Relaxed surfaces of Ca5P3 (P63/mcm)

Miller indices refer to the conventional cell with roughly a = 8.2 Å, c = 6.7 Å. A slab's termination, or an adsorbate's site, needn't be the most stable one. Unless it was free, the lattice is the bulk crystal's, which may come from another functional.

A (0001) slab (20 Ca and 12 P atoms, net moment 2 μB), relaxed in r2SCAN+rVV10 with the first 16 atoms held:
32
Lattice="8.2608 0 0 -4.1304 7.1541 0 0 0 26.5981" pbc="T T F"
Ca 4.13 2.385 10.818
Ca 0 4.769 10.818
P 3.217 0 12.472
Ca 6.154 0 12.472
Ca 1.053 1.825 12.472
P -1.609 2.786 12.472
P 2.522 4.368 12.472
Ca -3.077 5.33 12.472
Ca 4.13 2.385 14.126
Ca 0 4.769 14.126
Ca 2.107 0 15.78
P 5.044 0 15.78
Ca -1.053 1.825 15.78
P 1.609 2.786 15.78
P -2.522 4.368 15.78
Ca 3.077 5.33 15.78
Ca 4.13 2.385 7.396
Ca 0 4.769 7.396
P 4.933 0 8.932
P 1.664 2.882 8.932
P -2.466 4.272 8.932
Ca 2.063 0 9.41
Ca -1.032 1.787 9.41
Ca 3.099 5.367 9.41
Ca 4.13 2.385 17.501
Ca 0 4.769 17.501
P 2.912 0 18.769
P -1.456 2.522 18.769
P 2.674 4.632 18.769
Ca 5.762 0 19.234
Ca 1.249 2.164 19.234
Ca -2.881 4.99 19.234

A (0001) slab (20 Ca and 12 P atoms, net moment 2 μB), relaxed in r2SCAN+rVV10:
32
Lattice="8.2608 0 0 -4.1304 7.1541 0 0 0 28.2522" pbc="T T F"
Ca 4.13 2.385 7.691
P 5.057 0.141 9.159
P 1.724 2.704 9.159
P 5.61 4.309 9.159
Ca -1.017 1.906 9.437
Ca 2.988 5.321 9.437
Ca -1.972 7.082 9.437
Ca 0 4.769 10.621
Ca 4.13 2.385 10.897
Ca 6.156 0.014 12.525
Ca 1.065 1.816 12.525
P -1.582 2.804 12.465
P 2.493 4.382 12.465
Ca 5.171 5.324 12.525
P -0.911 7.123 12.465
Ca 0 4.769 14.057
Ca 4.13 2.385 14.195
Ca -1.04 1.83 15.727
Ca 3.066 5.338 15.727
Ca -2.026 7.14 15.727
P 5.041 0.032 15.787
P 1.637 2.772 15.787
P 5.713 4.35 15.787
Ca 0 4.769 17.356
Ca 4.13 2.385 17.631
Ca 6.102 0.072 18.815
Ca 1.142 1.833 18.815
Ca 5.147 5.248 18.815
P -1.48 2.845 19.093
P 2.407 4.45 19.093
P -0.927 7.013 19.093
Ca 0 4.769 20.561

A (10-12) slab (40 Ca and 24 P atoms, net moment 7.2 μB), relaxed in r2SCAN+rVV10:
64
Lattice="8.2608 0 0 0 15.7638 0 0 0 26.3664" pbc="T T F"
P 1.336 5.982 7.837
P 2.794 13.864 7.837
Ca 3.921 0.626 8.073
Ca 7.034 5.196 8.06
Ca 0.21 8.508 8.073
Ca 5.358 13.077 8.06
P 4.999 3.389 8.761
Ca 3.861 6.521 8.84
P 7.393 11.271 8.761
Ca 0.269 14.403 8.84
Ca 2.187 3.663 8.98
Ca 1.943 11.545 8.98
Ca 7.166 1.92 9.725
Ca 5.225 9.802 9.725
P 1.604 1.058 9.944
P 2.527 8.94 9.944
P 6.517 7.314 10.117
P 5.874 15.196 10.117
Ca 0.964 6.483 10.807
Ca 3.167 14.365 10.807
Ca 4.105 1.951 11.205
Ca 0.026 9.833 11.205
Ca 6.035 4.855 11.577
Ca 6.356 12.737 11.577
P 3.142 4.87 11.703
P 0.989 12.752 11.703
Ca 4.092 7.648 12.141
Ca 0.038 15.53 12.141
Ca 1.029 3.176 12.396
Ca 3.101 11.058 12.396
P 6.629 2.284 12.76
P 5.762 10.165 12.76
P 2.499 0.942 13.607
P 1.632 8.824 13.607
Ca 5.159 0.05 13.97
Ca 7.232 7.931 13.97
Ca 4.168 3.459 14.226
Ca 8.223 11.341 14.226
P 5.119 6.237 14.663
P 7.272 14.119 14.663
Ca 2.226 6.252 14.789
Ca 1.904 14.134 14.789
Ca 8.235 1.274 15.162
Ca 4.156 9.156 15.162
Ca 7.297 4.624 15.559
Ca 5.094 12.506 15.559
P 1.744 3.793 16.249
P 2.387 11.675 16.249
P 5.734 2.167 16.423
P 6.657 10.049 16.423
Ca 3.035 1.305 16.641
Ca 1.095 9.187 16.641
Ca 6.073 7.444 17.386
Ca 6.318 15.326 17.386
Ca 4.4 4.586 17.527
Ca 7.992 12.468 17.527
P 3.262 7.718 17.605
P 0.868 15.6 17.605
Ca 8.051 2.599 18.293
Ca 1.227 5.912 18.307
Ca 4.34 10.481 18.293
Ca 2.903 13.793 18.307
P 6.925 5.125 18.529
P 5.467 13.007 18.529

A (10-13) slab (50 Ca and 30 P atoms, net moment 6 μB), relaxed in r2SCAN+rVV10 with the first 31 atoms held:
80
Lattice="8.2608 0 0 4.1304 22.4589 0 0 0 26.2026" pbc="T T F"
Ca 9.314 15.34 11.033
P 6.652 14.422 11.316
Ca 4.13 19.85 11.374
Ca 2.107 2.436 11.549
P 5.044 2.436 11.549
Ca 8.261 7.481 11.725
P 2.522 12.91 11.782
Ca 7.207 0.693 12.087
Ca 5.184 11.991 12.066
Ca 4.13 5.202 12.427
P 5.739 22.233 12.37
Ca 2.024 10.247 12.603
P 7.347 10.247 12.603
Ca 4.13 15.292 12.779
P 9.869 20.721 12.836
Ca 5.184 8.504 13.141
Ca 7.207 19.802 13.119
P 2.522 7.585 13.424
Ca 8.261 13.014 13.481
P 5.044 18.059 13.657
Ca 10.368 18.059 13.657
Ca 4.13 0.645 13.832
P 6.652 6.073 13.89
Ca 1.053 5.154 14.173
Ca 7.207 16.315 14.194
P 9.869 15.396 14.478
Ca 4.13 20.825 14.535
P 3.217 3.411 14.711
Ca 6.154 3.411 14.711
Ca 8.261 8.456 14.886
P 5.739 13.884 14.944
Ca 7.998 21.078 7.478
P 6.857 4.007 7.844
Ca 1.132 3.161 8.106
Ca 4.286 18.92 8.117
P 3.212 1.258 8.386
Ca 7.947 6.491 8.467
Ca 6.061 1.491 8.553
P 5.452 11.797 8.939
P 10.698 21.068 8.952
Ca 4.393 4.32 9.09
Ca 2.871 11.127 9.154
Ca 5.129 22.214 9.2
P 9.127 9.155 9.447
Ca 4.406 14.269 9.489
P 6.626 19.752 9.643
Ca 6.294 9.381 9.773
Ca 7.982 12.138 10.04
P 3.384 17.057 10.204
Ca 9.338 18.844 10.183
P 1.729 5.061 10.251
P 5.706 6.682 10.343
Ca 3.03 7.597 10.279
Ca 8.247 22.117 10.665
Ca 6.215 17.179 10.856
Ca 7.246 4.165 10.965
Ca 3.052 12.93 14.974
Ca 1.073 1.672 15.293
Ca 6.333 11.108 15.479
Ca 4.078 6.187 15.656
P 9.194 11.317 15.717
P 6.614 0.742 15.934
P 6.708 21.6 15.863
Ca 9.377 20.724 16.046
P 5.519 8.647 16.211
Ca 4.414 16.073 16.284
Ca 2.827 9.246 16.471
Ca 6.108 18.89 16.474
Ca 8.116 14.009 16.713
P 1.422 6.748 16.828
P 11.553 19.154 16.806
Ca 9.519 17.205 17.048
Ca 3.95 1.699 17.062
Ca 6.972 6.502 17.331
P 6.963 16.469 17.299
P 5.234 4.324 17.624
Ca 4.535 21.833 17.755
Ca 2.433 4.525 18.109
P 1.459 1.927 18.317
Ca 7.136 2.554 18.264

A (11-21) slab (30 Ca and 18 P atoms, net moment 2.8 μB), relaxed in r2SCAN+rVV10 with the first 22 atoms held:
48
Lattice="10.5837 0 0 0.9119 10.5443 0 0 0 25.5663" pbc="T T F"
Ca 4.136 0.558 11.031
Ca 0.912 4.072 11.031
Ca 8.06 4.917 11.049
Ca 5.593 7.606 11.049
Ca 10.95 7.568 11.014
Ca 8.483 10.257 11.014
Ca 0.7 0.642 11.872
P 9.206 2.517 12.295
P 3.301 8.955 12.295
P 3.201 2.936 12.682
Ca 6.204 2.454 12.783
Ca 2.98 5.969 12.783
P 5.982 5.487 12.884
P 10.561 5.907 13.272
P 6.795 10.013 13.272
Ca 8.483 7.781 13.694
Ca 3.59 0.817 14.517
Ca 1.124 3.507 14.517
Ca 8.272 4.351 14.535
Ca 5.048 7.866 14.535
Ca 8.817 0.856 14.553
Ca 1.612 8.711 14.553
Ca 4.9 6.574 7.795
Ca 4.658 1.273 7.876
Ca 1.67 4.476 7.853
Ca 8.634 7.793 8.43
P 5.825 9.097 8.623
P 9.792 5.168 8.903
Ca 2.804 9.297 9.149
P 2.136 1.912 9.209
Ca 9.257 2.131 9.178
P 10.59 9.757 9.322
P 2.914 6.278 9.755
P 6.404 2.136 9.894
Ca 4.397 3.972 10.305
Ca 4.787 4.452 15.261
P 2.78 6.288 15.672
P 6.269 2.146 15.812
P 10.089 9.211 16.244
Ca 10.51 6.293 16.388
P 7.047 6.512 16.358
Ca 7.292 9.671 16.418
P 9.975 3.256 16.663
P 4.271 9.871 16.943
Ca 0.55 0.63 17.137
Ca 7.514 3.948 17.713
Ca 4.525 7.15 17.69
Ca 4.284 1.85 17.771
